Relaxed point defects in In7AlSb8 (F-43m)

Each is one defect in a periodic cell, named by the atoms that it adds and removes. Nearby atoms may have rearranged, and its site needn't be the most stable one. Unless it was free, the lattice is the bulk crystal's, which may come from another functional.

Co in place of one Al atom (Al3CoIn28Sb32, charge -1, atomic moments summing to 2.5 μB), loosely relaxed in r2SCAN+rVV10:
64
Lattice="0 12.9466 0 -12.9466 0 0 0 0 12.9466" pbc="T T T"
In -6.483 6.459 0.013
Al -0.002 6.483 0.002
In -3.239 9.703 0
Al -6.459 12.94 0.002
Sb -8.029 1.574 1.56
Sb -1.618 1.62 1.617
Sb -4.843 4.85 1.629
Sb -11.367 4.913 1.559
Sb -1.579 8.03 1.576
Sb -8.091 8.099 1.63
Sb -11.327 11.326 1.617
Sb -4.91 11.365 1.575
In -9.702 0.014 3.229
In -12.929 3.243 3.228
In -0.003 9.704 3.234
In -3.233 12.937 3.233
In -6.494 3.257 3.261
In -9.683 6.447 3.261
In -3.28 6.522 3.28
In -6.42 9.666 3.28
Sb -1.631 4.847 4.842
Sb -8.095 11.314 4.844
Sb -11.38 1.564 4.908
Sb -4.858 1.61 4.858
Sb -11.333 8.078 4.862
Sb -1.573 11.366 4.91
Sb -7.955 4.986 4.964
Sb -5.02 7.925 5.021
In -9.672 3.271 6.411
In -3.278 9.666 6.419
In -3.262 3.257 6.497
Co -6.502 6.441 6.498
In -0.014 6.459 6.479
In -9.686 9.68 6.496
In -6.482 12.932 6.477
Al -0.002 12.94 6.461
Sb -1.558 1.576 8.031
Sb -4.966 4.989 7.952
Sb -7.954 7.978 7.952
Sb -11.368 11.384 8.031
Sb -8.082 1.645 8.083
Sb -11.299 4.862 8.084
Sb -1.629 8.098 8.09
Sb -4.844 11.316 8.091
In -9.694 0.011 9.695
In -3.23 0.015 9.699
In -12.93 3.248 9.696
In -6.409 3.273 9.672
In -3.261 6.446 9.681
In -9.672 6.537 9.672
In -12.931 9.713 9.698
In -6.495 9.682 9.682
Sb -11.328 1.614 11.329
Sb -8.086 4.859 11.297
Sb -4.865 8.076 11.33
Sb -1.619 11.325 11.324
Sb -4.908 1.565 11.38
Sb -1.558 4.915 11.366
Sb -11.379 8.037 11.38
Sb -8.029 11.383 11.367
In -9.695 3.247 12.934
In -3.228 3.245 12.928
In -9.698 9.714 12.931
In -0.002 12.942 12.944

Co in place of one Al atom (Al3CoIn28Sb32, charge +1, atomic moments summing to 1.4 μB), loosely relaxed in r2SCAN+rVV10:
64
Lattice="0 12.9466 0 -12.9466 0 0 0 0 12.9466" pbc="T T T"
In -6.467 6.482 0.006
Al -0.019 6.467 0.007
In -3.226 9.719 0.004
Al -6.475 12.923 0.009
Sb -8.038 1.567 1.559
Sb -1.618 1.621 1.625
Sb -11.378 4.905 1.556
Sb -4.837 4.852 1.622
Sb -1.575 8.037 1.573
Sb -8.092 8.109 1.623
Sb -11.325 11.328 1.623
Sb -4.906 11.368 1.576
In -9.698 0.021 3.238
In -3.234 0.002 3.239
In -12.921 3.246 3.237
In -6.492 3.263 3.234
In -9.685 6.451 3.23
In 0.001 9.712 3.237
In -3.266 6.54 3.27
In -6.401 9.675 3.273
Sb -8.076 11.316 4.848
Sb -11.383 1.56 4.924
Sb -4.868 1.628 4.857
Sb -1.627 4.864 4.851
Sb -7.955 4.998 4.95
Sb -11.319 8.076 4.853
Sb -1.581 11.364 4.911
Sb -5.015 7.923 5.023
In -9.659 3.284 6.405
In -3.269 9.674 6.422
In -6.468 0.003 6.486
In -3.273 3.288 6.479
Co -6.5 6.433 6.494
In -12.94 6.479 6.486
In -9.652 9.665 6.472
Al -0.005 12.936 6.467
Sb -1.577 1.583 8.028
Sb -5.004 4.985 7.99
Sb -7.953 7.937 7.98
Sb -11.356 11.36 8.024
Sb -8.091 1.641 8.083
Sb -11.298 4.853 8.082
Sb -1.633 8.093 8.087
Sb -4.849 11.312 8.086
In -9.693 0.004 9.688
In -3.23 0.016 9.695
In -12.934 3.249 9.69
In -6.415 3.258 9.707
In -3.262 6.448 9.679
In -9.681 6.532 9.702
In -12.927 9.714 9.695
In -6.489 9.676 9.674
Sb -11.332 1.606 11.314
Sb -8.097 4.845 11.316
Sb -4.853 8.088 11.327
Sb -1.615 11.328 11.318
Sb -4.917 1.538 11.39
Sb -1.567 4.905 11.36
Sb -11.401 8.026 11.388
Sb -8.035 11.372 11.359
In -12.944 0.002 12.945
In -9.709 3.235 12.941
In -3.225 3.235 12.916
In -9.709 9.721 12.917

Mn in place of one Al atom (Al3In28MnSb32, charge +4, atomic moments summing to 3.9 μB), loosely relaxed in r2SCAN+rVV10:
64
Lattice="0 12.9466 0 -12.9466 0 0 0 0 12.9466" pbc="T T T"
In -6.464 6.479 0.002
In -12.943 12.945 0.001
Sb -8.04 1.563 1.559
Sb -1.62 1.62 1.622
Sb -4.848 4.845 1.637
Sb -11.379 4.899 1.558
Sb -1.56 8.041 1.553
Sb -8.097 8.097 1.635
Sb -11.322 11.323 1.625
Sb -4.897 11.385 1.551
In -9.688 0.021 3.228
In -3.226 0.002 3.225
In -6.479 3.235 3.236
In -12.923 3.254 3.226
In -9.704 6.461 3.231
In -3.216 6.537 3.232
In -12.94 9.714 3.223
In -6.404 9.729 3.228
Sb -11.393 1.55 4.904
Sb -4.86 1.606 4.863
Sb -1.631 4.846 4.854
Sb -8.041 4.902 4.921
Sb -4.943 8.002 4.935
Sb -11.334 8.079 4.859
Sb -8.093 11.314 4.854
Sb -1.552 11.387 4.891
In -9.703 3.24 6.435
In -3.218 9.727 6.403
Al -12.938 0.004 6.464
In -6.466 0.001 6.48
In -3.226 3.231 6.481
In -12.942 6.476 6.473
Mn -6.483 6.46 6.498
In -9.71 9.716 6.475
Sb -1.558 1.557 8.038
Sb -4.914 4.886 8.032
Sb -8.055 8.032 8.032
Sb -11.386 11.378 8.036
Sb -8.108 1.617 8.108
Sb -11.324 4.84 8.106
Sb -1.639 8.09 8.087
Sb -4.849 11.306 8.091
In -3.221 0.019 9.691
In -6.419 3.238 9.711
In -0.004 3.24 9.705
In -9.706 6.53 9.71
In -3.232 6.453 9.696
In -12.929 9.719 9.689
In -6.49 9.713 9.697
In -9.709 12.934 9.704
Sb -11.343 1.599 11.328
Sb -8.112 4.833 11.319
Sb -4.867 8.076 11.321
Sb -1.62 11.324 11.321
Sb -4.903 1.544 11.394
Sb -1.559 4.904 11.382
Sb -11.403 8.04 11.395
Sb -8.039 11.385 11.381
Al -6.464 0 12.943
In -9.711 3.229 12.945
In -3.222 3.247 12.919
Al -12.943 6.477 12.945
In -9.697 9.722 12.918
In -3.224 9.716 12.938

Mn in place of one Al atom (Al3In28MnSb32, charge +2, atomic moments summing to 3.8 μB), loosely relaxed in r2SCAN+rVV10:
64
Lattice="0 12.9466 0 -12.9466 0 0 0 0 12.9466" pbc="T T T"
In -12.942 0.003 0
In -6.477 6.475 0.009
Al -0.002 6.486 0.01
Al -6.455 12.94 0.01
Sb -8.041 1.562 1.548
Sb -11.379 4.898 1.545
Sb -1.621 1.62 1.617
Sb -4.85 4.851 1.623
Sb -1.567 8.045 1.559
Sb -8.098 8.099 1.628
Sb -11.326 11.325 1.618
Sb -4.897 11.373 1.558
In -9.691 0.024 3.231
In -12.917 3.249 3.229
In -6.483 3.238 3.228
In -9.703 6.454 3.226
In -3.233 6.528 3.243
In -12.944 9.714 3.231
In -6.413 9.71 3.244
In -3.224 12.939 3.229
Sb -1.625 4.852 4.845
Sb -8.089 11.316 4.847
Sb -11.393 1.549 4.902
Sb -4.862 1.608 4.852
Sb -8.038 4.902 4.9
Sb -4.952 7.99 4.941
Sb -11.333 8.073 4.852
Sb -1.56 11.379 4.898
In -9.701 3.244 6.432
In -3.238 9.707 6.417
In -6.468 0.005 6.489
In -3.228 3.238 6.478
Mn -6.503 6.442 6.505
In -12.941 6.471 6.489
In -9.704 9.71 6.476
Al -12.945 12.942 6.461
Sb -1.557 1.561 8.034
Sb -4.904 4.896 8.038
Sb -8.048 8.039 8.042
Sb -11.379 11.383 8.033
Sb -8.095 1.63 8.092
Sb -11.314 4.847 8.094
Sb -1.637 8.093 8.085
Sb -4.85 11.307 8.088
In -9.697 -0.001 9.7
In -3.226 0.021 9.698
In -12.943 3.244 9.703
In -6.422 3.242 9.714
In -9.706 6.524 9.716
In -3.229 6.454 9.706
In -12.926 9.719 9.696
In -6.489 9.715 9.709
Sb -11.337 1.604 11.32
Sb -8.096 4.849 11.309
Sb -4.867 8.074 11.322
Sb -1.623 11.321 11.317
Sb -4.907 1.546 11.392
Sb -1.551 4.906 11.38
Sb -11.402 8.039 11.392
Sb -8.037 11.393 11.381
In -9.701 3.237 12.933
In -3.223 3.25 12.926
In -9.698 9.725 12.925
In -3.231 9.709 12.94

Mn in place of one Al atom (Al3In28MnSb32, atomic moments summing to 3.8 μB), relaxed in r2SCAN+rVV10:
64
Lattice="0 12.9466 0 -12.9466 0 0 0 0 12.9466" pbc="T T T"
In -6.486 6.46 0.005
Al -0.003 6.484 0.009
Al -6.458 12.939 0.008
In -0.002 12.944 0
Sb -8.037 1.563 1.551
Sb -1.618 1.621 1.614
Sb -11.378 4.905 1.553
Sb -4.845 4.855 1.618
Sb -1.563 8.042 1.563
Sb -8.09 8.1 1.619
Sb -11.324 11.327 1.613
Sb -4.9 11.375 1.56
In -9.696 0.017 3.234
In -12.928 3.248 3.236
In -6.475 3.237 3.232
In -9.699 6.461 3.235
In -3.242 6.523 3.247
In -12.938 9.71 3.234
In -6.421 9.703 3.249
In -3.226 12.941 3.231
Sb -1.637 4.843 4.844
Sb -8.099 11.309 4.844
Sb -11.394 1.549 4.901
Sb -4.857 1.605 4.854
Sb -8.037 4.895 4.885
Sb -4.942 8.001 4.935
Sb -11.333 8.077 4.858
Sb -1.553 11.383 4.896
In -9.704 3.241 6.425
In -3.238 9.708 6.42
In -3.229 3.222 6.501
Mn -6.502 6.443 6.504
In -0.01 6.459 6.476
In -9.72 9.715 6.501
In -6.485 12.94 6.475
Al -0.001 12.941 6.468
Sb -1.544 1.559 8.039
Sb -4.894 4.89 8.03
Sb -8.05 8.052 8.03
Sb -11.385 11.396 8.04
Sb -8.087 1.639 8.086
Sb -11.305 4.86 8.083
Sb -1.63 8.096 8.084
Sb -4.848 11.319 8.083
In -9.696 0.011 9.7
In -3.23 0.019 9.704
In -12.929 3.248 9.698
In -6.42 3.241 9.71
In -9.704 6.528 9.707
In -3.23 6.453 9.703
In -12.928 9.714 9.704
In -6.487 9.715 9.704
Sb -11.33 1.612 11.329
Sb -8.095 4.854 11.302
Sb -4.87 8.071 11.319
Sb -1.625 11.319 11.319
Sb -4.907 1.549 11.395
Sb -1.546 4.908 11.374
Sb -11.396 8.037 11.396
Sb -8.034 11.394 11.375
In -9.699 3.243 12.939
In -3.224 3.248 12.928
In -9.697 9.719 12.929
In -3.238 9.701 12.942

Mn in place of one Al atom (Al3In28MnSb32, charge -2, atomic moments summing to 3.9 μB), loosely relaxed in r2SCAN+rVV10:
64
Lattice="0 12.9466 0 -12.9466 0 0 0 0 12.9466" pbc="T T T"
In -9.697 3.243 0.003
In -6.475 6.468 0.005
Al 0.001 6.475 0.005
Al -6.465 12.944 0.006
Sb -1.551 8.046 1.545
Sb -4.896 11.393 1.547
Sb -8.026 1.565 1.553
Sb -1.614 1.618 1.613
Sb -11.378 4.914 1.55
Sb -4.854 4.851 1.634
Sb -8.092 8.09 1.632
Sb -11.326 11.328 1.614
In -9.702 0.006 3.23
In -12.936 3.239 3.23
In -3.232 6.516 3.23
In -6.428 9.712 3.229
In -0.007 9.704 3.237
In -3.238 12.939 3.239
In -6.511 3.237 3.256
In -9.709 6.435 3.252
Sb -1.635 4.844 4.845
Sb -8.097 11.309 4.846
Sb -11.39 1.551 4.901
Sb -4.851 1.619 4.854
Sb -8.032 4.915 4.915
Sb -4.896 8.048 4.897
Sb -11.327 8.092 4.853
Sb -1.545 11.398 4.901
In -9.708 3.239 6.43
In -3.229 9.714 6.428
In -3.244 3.23 6.513
Mn -6.455 6.491 6.454
In -0.011 6.463 6.468
In -9.714 9.699 6.51
Al -12.945 12.943 6.471
In -6.478 12.934 6.468
Sb -1.545 1.559 8.034
Sb -4.909 4.913 8.026
Sb -8.034 8.034 8.027
Sb -11.382 11.396 8.035
Sb -8.086 1.631 8.085
Sb -11.319 4.855 8.089
Sb -1.633 8.086 8.09
Sb -4.857 11.31 8.09
In -3.241 0.003 9.696
In -12.945 3.235 9.712
In -6.425 3.237 9.702
In -3.244 6.424 9.709
In -9.709 6.516 9.702
In -12.94 9.702 9.697
In -6.517 9.695 9.708
In -9.697 12.941 9.706
Sb -11.315 1.621 11.326
Sb -8.085 4.857 11.305
Sb -4.857 8.084 11.314
Sb -1.62 11.324 11.316
Sb -4.902 1.553 11.392
Sb -1.545 4.912 11.387
Sb -11.391 8.042 11.393
Sb -8.026 11.395 11.389
In -3.236 3.243 12.942
In -9.701 9.708 12.941
In -3.245 9.699 12.941
In 0 12.943 12.934

Mn in place of one Al atom (Al3In28MnSb32, charge -1, atomic moments summing to 4.4 μB), relaxed in r2SCAN+rVV10:
64
Lattice="0 12.9466 0 -12.9466 0 0 0 0 12.9466" pbc="T T T"
In -6.479 6.461 0.009
Al -0.004 6.476 0.005
Al -6.466 12.939 0.007
Sb -8.036 1.563 1.548
Sb -11.382 4.907 1.55
Sb -1.616 1.618 1.615
Sb -4.843 4.851 1.626
Sb -1.559 8.045 1.558
Sb -8.091 8.095 1.628
Sb -11.323 11.328 1.615
Sb -4.9 11.381 1.56
In -9.7 0.013 3.232
In -12.931 3.24 3.232
In -6.494 3.231 3.231
In -9.71 6.443 3.235
In -3.241 6.522 3.241
In -12.937 9.704 3.234
In -6.422 9.698 3.242
In -3.231 12.942 3.233
Sb -1.631 4.847 4.842
Sb -8.095 11.312 4.844
Sb -11.395 1.546 4.907
Sb -4.856 1.613 4.856
Sb -8.039 4.899 4.881
Sb -4.926 8.015 4.927
Sb -11.327 8.08 4.864
Sb -1.554 11.381 4.899
In -9.703 3.239 6.415
In -3.243 9.703 6.419
In -3.232 3.227 6.499
Mn -6.499 6.447 6.5
In -0.013 6.459 6.475
In -9.717 9.715 6.502
In -6.48 12.933 6.471
Al -0.004 12.938 6.468
Sb -1.543 1.563 8.039
Sb -4.881 4.898 8.04
Sb -8.042 8.069 8.042
Sb -11.384 11.399 8.042
Sb -8.083 1.64 8.082
Sb -11.299 4.862 8.083
Sb -1.631 8.094 8.088
Sb -4.846 11.32 8.089
In -9.696 0.015 9.698
In -3.234 0.015 9.698
In -6.417 3.238 9.703
In -12.928 3.25 9.697
In -3.235 6.443 9.711
In -9.703 6.533 9.703
In -12.935 9.704 9.696
In -6.499 9.719 9.712
Sb -11.327 1.615 11.329
Sb -8.085 4.859 11.298
Sb -4.867 8.081 11.325
Sb -1.62 11.322 11.316
Sb -4.907 1.547 11.396
Sb -1.548 4.908 11.382
Sb -11.397 8.038 11.398
Sb -8.037 11.4 11.385
In -9.696 3.249 12.933
In -3.231 3.241 12.93
In -9.698 9.709 12.932
In -3.24 9.703 12.938
In -0.003 12.937 12.94

Mn in place of one Al atom (Al3In28MnSb32, charge +1, atomic moments summing to 3.3 μB), loosely relaxed in r2SCAN+rVV10:
64
Lattice="0 12.9466 0 -12.9466 0 0 0 0 12.9466" pbc="T T T"
In -6.485 6.458 0.005
Al -0.007 6.488 0.005
Al -6.454 12.937 0.006
Sb -8.037 1.563 1.55
Sb -11.378 4.905 1.546
Sb -1.619 1.622 1.619
Sb -4.846 4.854 1.628
Sb -1.566 8.045 1.565
Sb -8.091 8.097 1.624
Sb -11.323 11.326 1.619
Sb -4.898 11.376 1.564
In -9.697 0.02 3.227
In -12.922 3.245 3.223
In -6.48 3.236 3.23
In -9.705 6.46 3.226
In -3.242 6.522 3.245
In -12.945 9.711 3.23
In -6.423 9.701 3.242
In -3.229 12.942 3.229
Sb -1.622 4.853 4.847
Sb -8.088 11.319 4.847
Sb -11.394 1.55 4.903
Sb -4.861 1.611 4.86
Sb -8.038 4.905 4.901
Sb -11.332 8.076 4.86
Sb -1.565 11.375 4.897
Sb -4.954 7.991 4.952
In -9.707 3.239 6.426
In -3.245 9.701 6.421
In -3.229 3.238 6.478
Mn -6.505 6.439 6.504
In 0 6.46 6.485
In -9.703 9.708 6.474
In -6.481 12.945 6.484
Al -0.006 12.936 6.454
Sb -1.551 1.563 8.035
Sb -4.903 4.904 8.037
Sb -8.039 8.039 8.04
Sb -11.376 11.388 8.032
Sb -8.091 1.638 8.091
Sb -11.306 4.853 8.093
Sb -1.629 8.096 8.088
Sb -4.848 11.316 8.091
In -9.699 0.004 9.695
In -3.227 0.02 9.698
In -12.937 3.242 9.697
In -6.427 3.239 9.708
In -9.707 6.519 9.71
In -3.23 6.461 9.706
In -12.926 9.718 9.694
In -6.479 9.711 9.708
Sb -11.33 1.611 11.327
Sb -8.092 4.852 11.309
Sb -4.864 8.075 11.333
Sb -1.619 11.325 11.321
Sb -4.904 1.551 11.394
Sb -1.549 4.905 11.376
Sb -11.396 8.043 11.393
Sb -8.037 11.393 11.376
In -12.944 0 12.943
In -9.7 3.239 12.935
In -3.226 3.247 12.925
In -9.699 9.72 12.924
In -3.232 9.71 12.943

Mn in place of one Al atom (Al3In28MnSb32, charge +3, atomic moments summing to 4.4 μB), loosely relaxed in r2SCAN+rVV10:
64
Lattice="0 12.9466 0 -12.9466 0 0 0 0 12.9466" pbc="T T T"
In -6.47 6.478 0.003
Al -0.001 6.482 0.002
Al -6.459 12.941 0.003
Sb -11.382 4.897 1.549
Sb -8.042 1.559 1.551
Sb -1.621 1.619 1.621
Sb -4.849 4.85 1.632
Sb -1.564 8.042 1.557
Sb -8.097 8.097 1.634
Sb -11.323 11.321 1.629
Sb -4.898 11.376 1.556
In -9.69 0.023 3.23
In -12.918 3.248 3.225
In -6.489 3.237 3.225
In -9.705 6.449 3.223
In -3.23 6.529 3.234
In -6.412 9.712 3.234
In -0.003 9.709 3.228
In -3.227 12.937 3.225
Sb -11.393 1.549 4.909
Sb -4.856 1.615 4.854
Sb -8.042 4.899 4.899
Sb -1.624 4.851 4.851
Sb -4.943 7.999 4.938
Sb -11.328 8.079 4.855
Sb -8.09 11.312 4.854
Sb -1.561 11.379 4.899
In -9.702 3.243 6.423
In -3.236 9.71 6.409
In -6.466 0.008 6.475
In -3.226 3.239 6.483
Mn -6.499 6.447 6.498
In -12.937 6.475 6.477
In -9.706 9.712 6.483
Al -0.001 12.941 6.459
Sb -1.556 1.559 8.036
Sb -4.904 4.895 8.04
Sb -8.049 8.039 8.044
Sb -11.385 11.385 8.035
Sb -8.097 1.63 8.1
Sb -11.314 4.846 8.102
Sb -1.638 8.092 8.092
Sb -4.851 11.309 8.094
In -3.225 0.02 9.693
In -6.421 3.241 9.709
In -0.001 3.241 9.699
In -3.23 6.449 9.703
In -9.704 6.524 9.711
In -12.927 9.718 9.691
In -6.494 9.715 9.705
In -9.704 12.943 9.697
Sb -11.334 1.609 11.327
Sb -8.095 4.85 11.322
Sb -4.864 8.079 11.323
Sb -1.619 11.325 11.325
Sb -4.905 1.546 11.396
Sb -1.554 4.902 11.382
Sb -11.401 8.04 11.396
Sb -8.043 11.391 11.383
In -12.936 0.003 12.945
In -9.701 3.238 12.937
In -3.224 3.248 12.922
In -9.698 9.721 12.922
In -3.23 9.709 12.937
